Relaxed structures: ScBr2I

In ScBr2I, one Sc atom in 8 was replaced by Y or Zr. All runs used one cell of 32 atoms, in which the atoms and the lattice relaxed.

ScBr2I (C2/m), relaxed in r2SCAN+D3(BJ):
{"group": "C2/m", "cell": {"a": 6.708, "b": 12.196, "c": 6.763, "beta": 105.74}, "sites": [["Br", "8j", 0.2413, 0.3193, 0.2334], ["I", "4i", 0.228, 0, 0.2596], ["Sc", "4g", 0, 0.1702, 0]]}

ScBr2I (C2/m), relaxed in rVV10:
{"group": "C2/m", "cell": {"a": 6.727, "b": 12.25, "c": 6.692, "beta": 105.74}, "sites": [["Br", "8j", 0.2405, 0.3207, 0.2388], ["I", "4i", 0.2322, 0, 0.2648], ["Sc", "4g", 0, 0.17, 0]]}

ScBr2I (C2/m), relaxed in HSE06+D3(BJ):
{"group": "C2/m", "cell": {"a": 6.623, "b": 12.007, "c": 6.613, "beta": 105.64}, "sites": [["Br", "8j", 0.2397, 0.3216, 0.2376], ["I", "4i", 0.2323, 0, 0.2635], ["Sc", "4g", 0, 0.1703, 0]]}

Y substituting for Sc in ScBr2I (C2/m), 1 in 8, relaxed in r2SCAN+D3(BJ):
32
Lattice="5.382 6.1417 -6.4124 5.382 -6.1417 -6.4124 -8.1296 -6.1417 -6.7075" pbc="T T T"
I -0.4 -6.263 -14.815
Br 2.949 -3.868 -14.568
Br -0.634 -2.148 -14.633
Br 6.258 -2.22 -14.442
Sc 0.63 -8.3 -13.046
Y 0.63 -4.062 -13.046
Sc 4.066 -2.061 -12.974
Br -1.574 -8.388 -11.583
Br -1.688 -3.868 -11.524
Br 1.894 -2.148 -11.459
Br 5.188 -3.906 -11.429
Br 8.514 -2.22 -11.355
I -1.782 0.005 -11.394
I 1.66 -6.263 -11.277
I 5.094 0.026 -11.282
I -2.34 -6.137 -8.285
Br -5.932 -3.982 -8.158
I 0.987 0.006 -8.192
I 4.296 -6.115 -8.103
Br -2.547 -2.246 -8.097
Br 0.84 -3.884 -8.043
Br 4.211 -2.223 -7.951
Br 4.202 2.236 -7.955
Sc -1.354 -4.05 -6.563
Sc 2.004 -2.078 -6.486
Sc 2.004 2.086 -6.486
Sc 5.362 -4.05 -6.409
Sc 5.324 4.08 -6.41
Br -3.571 -3.982 -5.109
Br -0.203 -2.223 -5.021
Br 3.168 -3.884 -4.929
I 3.022 0.006 -4.78

Y substituting for Sc in ScBr2I (C2/m), 1 in 8, relaxed in rVV10:
32
Lattice="5.3772 6.1658 -6.33 5.3772 -6.1658 -6.33 -8.1664 -6.1658 -6.6583" pbc="T T T"
I -0.46 -6.283 -14.694
Br -0.652 -2.135 -14.516
Br 2.936 -3.905 -14.44
Br 6.25 -2.213 -14.305
Sc 0.597 -8.326 -12.906
Y 0.597 -4.079 -12.906
Sc 4.039 -2.068 -12.823
Br -1.628 -8.398 -11.432
Br -1.743 -3.905 -11.373
Br 5.151 -3.941 -11.257
Br 1.845 -2.135 -11.297
Br 8.487 -2.213 -11.179
I -1.798 0.003 -11.245
I 1.653 -6.283 -11.119
I 5.088 0.026 -11.112
I -2.386 -6.163 -8.238
Br -5.948 -4.012 -8.124
Br -2.556 -2.232 -8.051
I 0.946 0.004 -8.136
I 4.272 -6.14 -8.042
Br 0.837 -3.919 -7.991
Br 4.217 -2.215 -7.893
Br 4.209 2.225 -7.898
Sc -1.377 -4.069 -6.496
Sc 1.991 -2.086 -6.412
Sc 1.991 2.089 -6.412
Sc 5.359 -4.069 -6.328
Sc 5.321 4.097 -6.331
Br -3.613 -4.012 -5.028
Br -0.234 -2.215 -4.932
Br 3.146 -3.919 -4.833
I 3.036 0.004 -4.688

Y substituting for Sc in ScBr2I (C2/m), 1 in 8, relaxed in HSE06+D3(BJ):
32
Lattice="5.2999 6.0445 -6.2659 5.2999 -6.0445 -6.2659 -8.0403 -6.0445 -6.5835" pbc="T T T"
I -0.45 -6.162 -14.527
Br -0.639 -2.082 -14.353
Br 2.902 -3.838 -14.277
Br 6.165 -2.16 -14.149
Sc 0.595 -8.169 -12.77
Y 0.595 -3.994 -12.77
Sc 3.988 -2.031 -12.689
Br -1.597 -8.222 -11.319
Br -1.713 -3.838 -11.262
Br 1.828 -2.082 -11.187
Br 5.081 -3.874 -11.149
Br 8.364 -2.16 -11.073
I -1.759 0.003 -11.135
I 1.639 -6.162 -11.013
I 5.025 0.027 -11.006
I -2.351 -6.041 -8.139
I 4.205 -6.017 -7.951
Br -5.855 -3.945 -8.027
Br -2.513 -2.178 -7.955
I 0.93 0.003 -8.04
Br 0.828 -3.854 -7.898
Br 4.157 -2.16 -7.803
Br 4.149 2.17 -7.808
Sc -1.352 -3.984 -6.426
Sc 5.282 -3.984 -6.265
Sc 1.965 -2.049 -6.345
Sc 1.965 2.052 -6.345
Sc 5.242 4.014 -6.267
Br -3.555 -3.945 -4.981
Br -0.227 -2.16 -4.888
Br 3.102 -3.854 -4.793
I 3 0.003 -4.65

Zr substituting for Sc in ScBr2I (C2/m), 1 in 8, spin-polarized, relaxed in r2SCAN+D3(BJ):
32
Lattice="5.2887 6.0693 -6.3891 5.2887 -6.0693 -6.3891 -8.1118 -6.0693 -6.7884" pbc="T T T"
I -0.527 -6.094 -14.929
Br -0.609 -2.202 -14.614
Br 2.749 -3.934 -14.534
Br 6.068 -2.192 -14.425
Sc -2.785 -10.049 -13.18
Sc 0.527 -8.003 -13.078
Zr 0.527 -4.182 -13.078
Sc 3.869 -2.046 -12.952
Br -1.691 -8.198 -11.628
Br -1.695 -3.934 -11.621
Br 1.663 -2.202 -11.541
Br 5.02 -3.879 -11.42
I -1.813 -0.003 -11.448
Br 8.386 -2.192 -11.331
I 1.581 -6.094 -11.226
I 4.866 0.012 -11.249
I -2.422 -6.072 -8.319
Br -5.88 -3.873 -8.208
I 0.948 -0.001 -8.224
I 4.3 -6.057 -8.118
Br -2.543 -2.129 -8.138
Br 0.78 -3.88 -8.036
Br 4.145 -2.187 -7.95
Br 4.146 2.19 -7.947
Sc -1.45 -3.98 -6.586
Sc 1.939 -2.074 -6.489
Sc 1.939 2.063 -6.489
Sc 5.297 4.023 -6.415
Br -3.644 -3.873 -5.169
Br -0.268 -2.187 -5.028
Br 3.098 -3.88 -4.942
I 2.93 -0.001 -4.754

Zr substituting for Sc in ScBr2I (C2/m), 1 in 8, spin-polarized, relaxed in rVV10:
32
Lattice="5.2672 6.0961 -6.3004 5.2672 -6.0961 -6.3004 -8.1582 -6.0961 -6.76" pbc="T T T"
I -0.623 -6.114 -14.821
Br -0.648 -2.199 -14.506
Br 2.705 -3.969 -14.413
Br 6.031 -2.189 -14.287
Sc -2.844 -10.093 -13.065
Sc 0.465 -8.023 -12.946
Zr 0.465 -4.217 -12.946
Sc 3.813 -2.049 -12.801
Br -1.775 -8.215 -11.484
Br -1.774 -3.969 -11.478
Br 1.579 -2.199 -11.386
I -1.855 -0.004 -11.311
Br 4.947 -3.915 -11.25
I 1.553 -6.114 -11.07
Br 8.325 -2.189 -11.145
I 4.826 0.012 -11.079
I -2.482 -6.1 -8.279
Br -5.903 -3.903 -8.194
I 0.901 -0.003 -8.175
I 4.263 -6.084 -8.052
Br -2.562 -2.119 -8.106
Br 0.764 -3.916 -7.983
Br 4.138 -2.18 -7.887
Br 4.141 2.181 -7.881
Sc -1.493 -3.997 -6.525
Sc 1.911 -2.083 -6.415
Sc 1.911 2.065 -6.415
Sc 5.276 4.047 -6.33
Br -3.7 -3.903 -5.097
Br -0.316 -2.18 -4.943
Br 3.058 -3.916 -4.847
I 2.92 -0.003 -4.656

Zr substituting for Sc in ScBr2I (C2/m), 1 in 8, spin-polarized, relaxed in HSE06+D3(BJ):
32
Lattice="5.2022 5.9868 -6.232 5.2022 -5.9868 -6.232 -8.0216 -5.9868 -6.6568" pbc="T T T"
I -0.574 -6.02 -14.598
Br -0.63 -2.138 -14.327
Br 2.699 -3.888 -14.235
Br 5.973 -2.137 -14.114
Sc -2.791 -9.917 -12.89
Sc 0.487 -7.923 -12.783
Zr 0.487 -4.091 -12.783
Sc 3.786 -2.02 -12.653
Br -1.713 -8.077 -11.341
Br -1.726 -3.888 -11.33
Br 1.603 -2.138 -11.238
I -1.8 -0.002 -11.17
Br 4.905 -3.852 -11.125
I 1.547 -6.02 -10.967
Br 8.223 -2.137 -11.027
I 4.801 0.014 -10.96
I -2.429 -5.989 -8.163
Br -5.805 -3.851 -8.07
I 0.892 0 -8.063
Br -2.516 -2.09 -7.993
I 4.193 -5.973 -7.949
Br 0.77 -3.849 -7.884
Br 4.09 -2.131 -7.786
Br 4.09 2.135 -7.784
Sc -1.438 -3.93 -6.443
Sc 1.896 -2.043 -6.338
Sc 1.896 2.035 -6.338
Sc 5.208 3.966 -6.256
Br -3.626 -3.851 -5.031
Br -0.297 -2.131 -4.89
Br 3.023 -3.849 -4.792
I 2.9 0 -4.614
